Relaxed structures: Pt(001) on WO3(001) (monoclinic tungsten trioxide structure)

The metal film is strained to fit the substrate, and the learned potential PET-MAD placed it. DFT then relaxed the substrate's upper half and the film's two nearest planes, with the rest of the film rigid.

The substrate's slab alone (96 O and 32 W atoms), relaxed in r2SCAN+rVV10:
128
Lattice="7.2767 7.4324 0 -7.2767 7.4324 0 0 0 34.0103" pbc="T T F"
O 2.495 3.862 5.516
O -1.732 7.724 5.5
O 5.544 7.724 5.5
O 2.495 11.294 5.516
O 0.349 3.53 7.195
W 2.249 3.606 7.164
O -6.833 7.631 7.166
W -1.467 7.596 7.158
O 0.443 7.631 7.166
W 5.81 7.596 7.158
O 0.349 10.962 7.195
W 2.249 11.039 7.164
O -1.263 5.604 7.262
O -4.841 9.203 7.266
O 2.436 9.203 7.266
O -1.263 13.036 7.262
O -1.581 1.956 7.661
O -5.284 5.554 7.687
O 1.993 5.554 7.687
O -3.275 7.247 7.718
O 4.001 7.247 7.718
O -1.582 9.389 7.661
O -3.218 3.915 7.767
O -3.219 11.347 7.767
W -1.361 3.893 7.898
W -5.13 7.356 7.901
W 2.147 7.356 7.901
W -1.361 11.325 7.898
O 1.942 3.378 9.484
O -1.122 7.292 9.467
O 6.154 7.292 9.467
O 1.942 10.81 9.484
O -1.061 4.09 9.584
O -5.382 7.621 9.588
O 1.895 7.621 9.588
O -1.061 11.522 9.584
O -1.064 1.935 11.239
O -3.168 3.466 11.165
W 2.243 3.537 11.184
O -4.784 5.518 11.187
O 2.492 5.518 11.187
W -1.348 7.587 11.164
W 5.929 7.587 11.164
O -3.206 7.716 11.189
O 4.07 7.716 11.189
O -1.064 9.367 11.239
O -3.168 10.898 11.165
W 2.243 10.969 11.184
O -1.672 5.664 11.728
W -4.99 7.246 11.736
W 2.287 7.247 11.736
O -5.231 9.245 11.741
O 2.046 9.245 11.741
O -1.672 13.096 11.728
W -1.389 3.876 11.767
O 0.48 4.001 11.773
O -6.862 7.172 11.783
O 0.415 7.172 11.783
W -1.389 11.308 11.767
O 0.48 11.433 11.773
O -1.644 3.509 13.427
O -4.668 7.055 13.41
O 2.609 7.055 13.41
O -1.644 10.941 13.427
O 2.61 3.924 13.506
O -1.642 7.81 13.523
O 5.634 7.81 13.523
O 2.61 11.356 13.506
O 0.488 3.432 15.16
W 2.36 3.556 15.167
O -1.079 5.62 15.189
W -1.319 7.62 15.197
W 5.958 7.62 15.197
O -6.724 7.692 15.15
O 0.552 7.692 15.15
O -4.637 9.2 15.204
O 2.639 9.2 15.204
O 0.488 10.864 15.16
W 2.36 10.988 15.167
O -1.079 13.052 15.189
O -1.524 1.914 15.747
W -1.272 3.897 15.747
O -5.244 5.497 15.695
O 2.032 5.497 15.695
O -3.103 7.148 15.744
O 4.174 7.148 15.744
O -1.524 9.347 15.747
W -1.272 11.329 15.747
O -3.14 3.966 15.768
W -4.961 7.276 15.769
W 2.316 7.276 15.769
O -3.14 11.398 15.768
O 2.029 3.342 17.349
O -0.926 7.241 17.345
O 6.35 7.241 17.345
O 2.029 10.774 17.349
O -0.972 4.06 17.448
O -0.972 11.492 17.448
O -5.185 7.573 17.466
O 2.091 7.573 17.466
W 2.331 3.537 19.035
W -1.175 7.514 19.031
W 6.101 7.514 19.031
W 2.331 10.969 19.035
O -1.021 1.882 19.237
O -3.087 3.521 19.162
O -3.031 7.621 19.218
O 4.246 7.621 19.218
O -1.021 9.314 19.237
O -3.087 10.953 19.162
O -4.724 5.477 19.276
O 2.552 5.477 19.276
O 0.621 3.906 19.738
O -1.466 5.665 19.672
O -5.043 9.262 19.67
O 2.234 9.262 19.67
O 0.621 11.338 19.738
O -1.466 13.097 19.672
W -1.279 3.833 19.767
O -6.749 7.236 19.767
O 0.527 7.236 19.767
W -4.838 7.266 19.776
W 2.439 7.266 19.776
W -1.279 11.265 19.767
O -1.527 3.564 21.413
O -4.573 7.142 21.435
O 2.704 7.142 21.435
O -1.527 10.996 21.413

The strained film alone (52 Pt atoms), relaxed in r2SCAN+rVV10:
52
Lattice="7.2767 7.4324 0 -7.2767 7.4324 0 0 0 34.0103" pbc="T T F"
Pt 0.168 2.359 24.064
Pt -3.191 4.646 24.064
Pt -0.392 5.218 24.064
Pt 2.407 5.789 24.064
Pt 5.206 6.361 24.064
Pt -6.549 6.933 24.064
Pt -3.75 7.505 24.064
Pt -0.952 8.076 24.064
Pt 1.847 8.648 24.064
Pt 4.646 9.22 24.064
Pt -4.31 10.363 24.064
Pt -1.511 10.935 24.064
Pt 1.287 11.507 24.064
Pt -1.51 3.504 25.845
Pt 1.288 4.075 25.845
Pt 4.087 4.647 25.845
Pt -4.869 5.79 25.845
Pt -2.07 6.362 25.845
Pt 0.728 6.934 25.845
Pt 3.527 7.506 25.845
Pt 6.326 8.077 25.845
Pt -5.429 8.649 25.845
Pt -2.63 9.221 25.845
Pt 0.169 9.793 25.845
Pt 2.967 10.364 25.845
Pt -0.391 12.651 25.845
Pt 0.17 2.362 27.638
Pt -3.188 4.649 27.638
Pt -0.389 5.221 27.638
Pt 2.41 5.792 27.638
Pt 5.208 6.364 27.638
Pt -6.546 6.936 27.638
Pt -3.748 7.508 27.638
Pt -0.949 8.079 27.638
Pt 1.85 8.651 27.638
Pt 4.648 9.223 27.638
Pt -4.308 10.366 27.638
Pt -1.509 10.938 27.638
Pt 1.29 11.51 27.638
Pt -1.509 3.506 29.601
Pt 1.29 4.077 29.601
Pt 4.089 4.649 29.601
Pt -4.867 5.792 29.601
Pt -2.068 6.364 29.601
Pt 0.73 6.936 29.601
Pt 3.529 7.508 29.601
Pt 6.328 8.079 29.601
Pt -5.427 8.651 29.601
Pt -2.628 9.223 29.601
Pt 0.171 9.794 29.601
Pt 2.969 10.366 29.601
Pt -0.389 12.653 29.601
